Relaxed crystal structures

CuZnS2 (P-3m1), relaxed in r2SCAN+rVV10:
{"group": "P-3m1", "cell": {"a": 3.853, "c": 11.148}, "sites": [["Cu", "2d", "1/3", "2/3", 0.1419], ["Zn", "2d", "1/3", "2/3", 0.5971], ["S", "2c", 0, 0, 0.0969], ["S", "2d", "1/3", "2/3", 0.357]]}

ZnIn2SeS2 (P3m1), relaxed in r2SCAN+rVV10:
{"group": "P3m1", "cell": {"a": 3.949, "c": 11.277}, "sites": [["S", "1a", 0, 0, 0], ["In", "1b", "1/3", "2/3", 0.0951], ["In", "1b", "1/3", "2/3", 0.3433], ["S", "1a", 0, 0, 0.4456], ["Zn", "1a", 0, 0, 0.6766], ["Se", "1b", "1/3", "2/3", 0.7317]]}

ZnIn4SeS4 (R3m), relaxed in r2SCAN+rVV10:
{"group": "R3m", "cell": {"a": 3.921, "c": 58.31}, "sites": [["S", "3a", 0, 0, 0], ["In", "3a", 0, 0, 0.6858], ["In", "3a", 0, 0, 0.7337], ["S", "3a", 0, 0, 0.0869], ["Zn", "3a", 0, 0, 0.1325], ["Se", "3a", 0, 0, 0.8093], ["S", "3a", 0, 0, 0.1961], ["In", "3a", 0, 0, 0.8819], ["In", "3a", 0, 0, 0.9298], ["S", "3a", 0, 0, 0.2831]]}

ZnIn2ZrS5 (P3m1), relaxed in r2SCAN+rVV10:
{"group": "P3m1", "cell": {"a": 3.796, "c": 17.258}, "sites": [["S", "1a", 0, 0, 0], ["Zr", "1b", "1/3", "2/3", 0.0793], ["S", "1c", "2/3", "1/3", 0.1607], ["Zn", "1c", "2/3", "1/3", 0.3221], ["S", "1a", 0, 0, 0.3429], ["S", "1c", "2/3", "1/3", 0.5234], ["In", "1a", 0, 0, 0.5928], ["In", "1a", 0, 0, 0.7543], ["S", "1c", "2/3", "1/3", 0.8254]]}

TlZnS2 (P-3m1), relaxed in r2SCAN+rVV10:
{"group": "P-3m1", "cell": {"a": 3.863, "c": 13.831}, "sites": [["Tl", "1a", 0, 0, 0], ["Tl", "1b", 0, 0, 0.5], ["Zn", "2d", "1/3", "2/3", 0.2735], ["S", "2d", "1/3", "2/3", 0.1068], ["S", "2d", "1/3", "2/3", 0.668]]}

Tl2Zn3SeS4 (R3m), relaxed in r2SCAN+rVV10:
{"group": "R3m", "cell": {"a": 3.873, "c": 51.046}, "sites": [["Tl", "3a", 0, 0, 0], ["Tl", "3a", 0, 0, 0.2557], ["Zn", "3a", 0, 0, 0.4077], ["Zn", "3a", 0, 0, 0.1343], ["Zn", "3a", 0, 0, 0.5275], ["S", "3a", 0, 0, 0.3619], ["S", "3a", 0, 0, 0.0883], ["S", "3a", 0, 0, 0.4817], ["S", "3a", 0, 0, 0.8761], ["Se", "3a", 0, 0, 0.6335]]}

ZnIn2ZrS4 (P2/m), relaxed in r2SCAN+rVV10:
{"group": "P2/m", "cell": {"a": 6.487, "b": 3.658, "c": 7.714, "beta": 107.27}, "sites": [["Zr", "1a", 0, 0, 0], ["Zn", "1e", 0.5, 0.5, 0], ["In", "1f", 0, 0.5, 0.5], ["In", "1g", 0.5, 0, 0.5], ["S", "2m", 0.7228, 0, 0.1815], ["S", "2n", 0.2219, 0.5, 0.2057]]}

Tl2HgZnS4 (P3m1), relaxed in r2SCAN+rVV10:
{"group": "P3m1", "cell": {"a": 3.945, "c": 14.104}, "sites": [["Tl", "1a", 0, 0, 0], ["Tl", "1a", 0, 0, 0.4849], ["Zn", "1b", "1/3", "2/3", 0.266], ["Hg", "1c", "2/3", "1/3", 0.7208], ["S", "1b", "1/3", "2/3", 0.1008], ["S", "1c", "2/3", "1/3", 0.3179], ["S", "1b", "1/3", "2/3", 0.6355], ["S", "1c", "2/3", "1/3", 0.896]]}

Zn2ScInS4 (R-3m), relaxed in r2SCAN+rVV10:
{"group": "R-3m", "cell": {"a": 3.77, "c": 41.344}, "sites": [["Sc", "3a", 0, 0, 0], ["In", "3b", 0, 0, 0.5], ["Zn", "6c", 0, 0, 0.244], ["S", "6c", 0, 0, 0.2999], ["S", "6c", 0, 0, 0.1102]]}

ZnInAlS3 (R3m), relaxed in r2SCAN:
{"group": "R3m", "cell": {"a": 3.64, "c": 31.869}, "sites": [["Al", "3a", 0, 0, 0], ["In", "3a", 0, 0, 0.2173], ["Zn", "3a", 0, 0, 0.4454], ["S", "3a", 0, 0, 0.3726], ["S", "3a", 0, 0, 0.8084], ["S", "3a", 0, 0, 0.6258]]}

Zn3InGaS5 (R3m), relaxed in r2SCAN+rVV10:
{"group": "R3m", "cell": {"a": 3.723, "c": 50.038}, "sites": [["Ga", "3a", 0, 0, 0], ["In", "3a", 0, 0, 0.2621], ["Zn", "3a", 0, 0, 0.4049], ["Zn", "3a", 0, 0, 0.1344], ["Zn", "3a", 0, 0, 0.5304], ["S", "3a", 0, 0, 0.3584], ["S", "3a", 0, 0, 0.0879], ["S", "3a", 0, 0, 0.484], ["S", "3a", 0, 0, 0.8814], ["S", "3a", 0, 0, 0.6399]]}
